Relaxed point defects in Te4O9 (R-3)

Each is one defect in a periodic cell, named by the atoms that it adds and removes. Nearby atoms may have rearranged, and its site needn't be the most stable one. Unless it was free, the lattice is the bulk crystal's, which may come from another functional.

O in place of one Te atom (O73Te31, charge +1, atomic moments summing to 0.9 μB), loosely relaxed in r2SCAN+rVV10:
104
Lattice="0 10.7701 4.8215 9.3272 -5.3851 4.8215 9.3272 5.3851 -4.8215" pbc="T T T"
O 9.902 3.934 -3.409
O 7.832 5.696 -3.422
O 10.393 6.58 -3.412
Te 9.357 5.392 -2.244
O 5.57 4.668 -1.875
O 10.713 8.999 -1.79
O 11.578 2.41 -1.696
Te 7.176 2.615 -1.358
Te 7.935 8.627 -1.257
Te 12.87 4.992 -1.198
O 8.817 6.863 -1.204
O 8.402 4.184 -1.107
O 10.865 5.187 -1.098
O 5.324 1.325 1.031
O 3.189 2.913 1.014
O 10.241 11.944 1.025
Te 15.456 -0.534 1.13
O 14.611 1.316 1.079
O 12.441 2.789 1.061
O 5.665 4.01 1.051
O 14.856 3.957 1.062
O 7.756 10.9 1.101
Te 5.733 11.148 1.125
Te 1.133 3.095 1.202
Te 16.091 5.543 1.232
O 8.144 6.375 1.212
Te 6.089 -0.579 1.307
Te 10.571 3.183 1.309
O 9.728 9.172 1.332
Te 11.477 13.607 1.276
O 10.198 1.286 1.431
O 14.559 6.685 1.372
Te 10.705 7.342 1.376
O 3.181 8.317 1.394
O 12.423 8.279 1.411
O 5.725 9.233 1.424
O 14.919 9.353 1.387
O 9.807 -1.433 1.473
O 7.777 0.292 1.475
O 5.384 6.604 1.492
O 12.539 -0.757 1.644
O 7.05 13.758 1.608
O 17.775 3.35 1.712
O 11.694 5.456 1.667
O 2.402 5.677 1.702
O 3.382 -0.95 1.799
Te 6.815 5.328 1.795
O 13.066 11.482 1.821
O 8.104 3.741 2.04
Te 4.645 2.645 2.186
Te 14.001 2.715 2.235
Te 9.313 10.803 2.174
Te 4.673 8.075 2.546
Te 9.315 0.047 2.63
Te 13.977 8.113 2.563
O 5.892 11.736 2.929
O 11.861 -2.918 2.952
O 5.582 -0.494 3.135
O 10.632 3.526 3.15
O 16.37 5.148 3.068
O 0.97 7.419 3.061
O 7.648 8.416 3.144
O 10.461 7.088 3.199
O 15.414 11.603 3.179
O 3.578 1.492 3.296
O 15.564 2.412 3.346
O 4.146 4.12 3.318
O 13.049 1.483 3.388
O 6.116 2.365 3.416
O 13.423 4.117 3.387
O 10.766 10.477 3.417
O 8.708 12.186 3.377
Te 12.847 -0.42 3.486
Te 2.596 5.219 3.523
Te 3.32 11.368 3.481
O 6.687 5.107 3.623
Te 11.83 5.327 3.598
Te 17.521 7.686 3.562
O 7.957 9.659 3.601
Te 12.5 11.341 3.626
Te 7.267 -2.866 3.678
O 10.851 -0.092 3.739
O 8.662 1.477 3.733
O 13.183 6.809 3.707
O 6.489 7.98 3.75
O 15.532 8 3.681
O 4.16 9.471 3.713
O 13.312 9.487 3.709
O 8.428 -1.193 3.777
O 3.947 6.83 3.762
Te 7.762 3.235 3.886
O 9.989 3.986 5.931
O 10.259 6.639 5.926
Te 10.758 2.126 6.04
O 7.826 5.538 5.973
Te 11.37 8.297 5.96
Te 5.866 5.878 6.132
O 13.052 5.856 6.44
O 8.003 1.87 6.542
O 6.885 8.34 6.681
Te 9.373 5.404 7.055
O 10.923 5.154 8.21
O 8.862 6.879 8.232
O 8.431 4.199 8.26

O in place of one Te atom (O73Te31, charge -1, atomic moments summing to 0.9 μB), loosely relaxed in r2SCAN+rVV10:
104
Lattice="0 10.7701 4.8215 9.3272 -5.3851 4.8215 9.3272 5.3851 -4.8215" pbc="T T T"
O 9.844 3.933 -3.364
O 7.805 5.688 -3.4
O 10.333 6.592 -3.361
Te 9.316 5.404 -2.199
O 5.582 4.756 -1.795
O 10.664 9.047 -1.782
O 11.552 2.403 -1.668
Te 7.153 2.576 -1.289
Te 7.894 8.673 -1.274
Te 12.849 4.991 -1.213
O 8.381 4.183 -1.069
O 10.835 5.227 -1.075
O 8.69 6.83 -1.106
O 5.287 1.266 1.052
O 14.601 1.333 1.09
O 12.4 2.791 1.095
O 3.138 2.854 1.056
O 5.554 3.952 1.059
O 14.832 3.972 1.057
O 7.732 10.981 1.055
Te 5.741 11.248 1.137
O 10.186 11.914 1.109
Te 15.41 -0.516 1.195
Te 1.141 3.106 1.225
Te 16.072 5.566 1.185
Te 6.078 -0.595 1.289
Te 10.453 3.164 1.301
Te 10.623 7.349 1.311
O 9.691 9.185 1.281
Te 11.385 13.562 1.306
Te 7.01 5.39 1.414
O 14.544 6.687 1.353
O 5.623 6.774 1.421
O 3.248 8.314 1.401
O 12.427 8.293 1.415
O 5.699 9.353 1.368
O 14.934 9.354 1.381
O 9.831 -1.427 1.475
O 7.767 0.26 1.492
O 10.219 1.248 1.452
O 12.601 -0.796 1.7
O 17.733 3.31 1.713
O 11.654 5.478 1.656
O 2.457 5.673 1.682
O 8.699 6.303 1.745
O 6.974 13.763 1.683
O 3.322 -0.961 1.796
O 8.243 3.406 1.826
O 13.07 11.502 1.827
Te 4.672 2.671 2.18
Te 13.948 2.739 2.226
Te 9.205 10.732 2.247
Te 4.791 8.113 2.545
Te 13.949 8.125 2.538
Te 9.311 0.027 2.648
O 11.778 -2.912 3.027
O 16.372 5.178 3.03
O 0.972 7.391 3.028
O 5.895 11.737 2.98
O 5.564 -0.553 3.124
O 10.57 3.55 3.137
O 10.537 7.179 3.181
O 7.701 8.381 3.171
O 15.43 11.57 3.163
O 3.617 1.486 3.309
O 15.516 2.468 3.348
O 6.841 5.04 3.254
O 13.028 1.493 3.41
O 6.153 2.356 3.395
O 4.126 4.088 3.382
O 13.383 4.135 3.384
O 10.76 10.453 3.407
O 8.709 12.233 3.392
Te 12.856 -0.407 3.545
Te 2.642 5.263 3.522
Te 17.494 7.668 3.514
Te 3.294 11.339 3.524
Te 11.804 5.365 3.569
O 8.068 9.734 3.593
Te 12.465 11.322 3.624
Te 7.255 -2.889 3.668
Te 7.823 3.269 3.694
O 4.009 6.812 3.697
O 13.2 6.798 3.697
O 15.523 7.999 3.652
O 4.107 9.482 3.698
O 13.321 9.491 3.718
O 8.434 -1.244 3.775
O 10.858 -0.123 3.751
O 8.665 1.409 3.774
O 6.448 8.116 3.763
O 10.025 3.984 5.926
O 7.828 5.519 5.932
O 10.248 6.636 5.926
Te 10.834 2.138 6.029
Te 11.384 8.276 6.023
Te 5.872 5.867 6.119
O 7.985 1.872 6.494
O 13.028 5.944 6.485
O 6.884 8.3 6.672
Te 9.369 5.386 7.037
O 8.417 4.18 8.226
O 10.893 5.134 8.222
O 8.842 6.841 8.227

O in place of one Te atom (O73Te31, charge -3, atomic moments summing to 0.8 μB), loosely relaxed in r2SCAN+rVV10:
104
Lattice="0 10.7701 4.8215 9.3272 -5.3851 4.8215 9.3272 5.3851 -4.8215" pbc="T T T"
O 7.797 5.646 -3.462
O 10.282 6.564 -3.475
O 9.849 3.913 -3.418
Te 9.32 5.394 -2.272
O 11.683 2.479 -1.754
O 5.588 4.738 -1.817
O 10.642 8.83 -1.778
Te 7.149 2.623 -1.291
Te 12.843 4.982 -1.282
Te 7.928 8.656 -1.295
O 8.68 6.809 -1.183
O 8.394 4.198 -1.126
O 10.836 5.252 -1.14
O 5.271 1.201 1.027
O 3.102 2.788 1.024
O 5.538 3.891 1.019
O 14.652 1.331 1.091
O 12.445 2.752 1.094
O 14.863 3.964 1.059
O 7.758 10.935 1.101
O 10.216 11.971 1.064
Te 6.108 -0.654 1.176
Te 15.394 -0.542 1.166
Te 1.145 3.089 1.189
Te 16.113 5.552 1.2
Te 5.744 11.13 1.212
Te 11.444 13.619 1.22
Te 10.484 3.167 1.326
Te 6.998 5.611 1.333
O 14.584 6.67 1.322
O 9.818 9.246 1.319
O 14.942 9.345 1.343
O 10.242 1.237 1.449
Te 10.468 7.34 1.388
O 12.419 8.231 1.386
O 9.853 -1.406 1.467
O 7.772 0.246 1.469
O 5.417 6.715 1.537
O 3.225 8.247 1.508
O 5.689 9.281 1.582
O 3.272 -0.857 1.7
O 12.618 -0.771 1.678
O 17.706 3.329 1.685
O 11.591 5.38 1.668
O 8.472 6.783 1.711
O 13.051 11.458 1.721
O 6.944 13.754 1.665
O 8.366 3.391 1.78
O 2.187 5.563 1.777
Te 4.69 2.662 2.111
Te 13.976 2.729 2.226
Te 9.295 10.824 2.242
Te 13.936 8.112 2.487
Te 9.314 0.045 2.639
Te 4.731 8.029 2.783
O 11.778 -2.864 3.009
O 5.546 -0.697 3.017
O 5.935 11.705 3.024
O 16.384 5.168 3.05
O 0.91 7.5 3.102
O 15.36 11.627 3.05
O 10.621 3.488 3.172
O 6.921 5.06 3.16
O 10.646 7.122 3.239
O 3.682 1.473 3.297
O 6.181 2.361 3.331
O 4.101 4.08 3.326
O 13.066 1.473 3.412
O 15.536 2.462 3.373
O 13.421 4.116 3.385
O 10.838 10.589 3.442
O 8.733 12.336 3.357
Te 12.852 -0.421 3.536
Te 17.478 7.704 3.538
Te 7.209 -2.85 3.599
Te 7.833 3.306 3.607
Te 2.539 5.12 3.605
Te 11.834 5.361 3.575
O 15.503 8.014 3.621
Te 3.262 11.335 3.563
Te 12.587 11.359 3.558
O 10.865 -0.123 3.744
O 13.257 6.76 3.668
O 13.317 9.488 3.679
O 8.171 9.79 3.67
O 8.435 -1.244 3.75
O 8.658 1.406 3.764
O 3.67 6.731 3.757
O 3.894 9.483 3.776
O 6.042 7.942 4.029
O 8.605 8.607 3.994
O 10.023 4.013 5.94
O 7.829 5.537 5.887
O 10.247 6.662 5.933
Te 5.865 5.866 5.991
Te 11.395 8.29 6.008
Te 10.804 2.146 6.105
O 8.006 1.856 6.523
O 13.027 5.932 6.53
O 6.966 8.296 6.579
Te 9.343 5.414 7.026
O 8.35 4.219 8.198
O 10.826 5.2 8.249
O 8.784 6.854 8.211
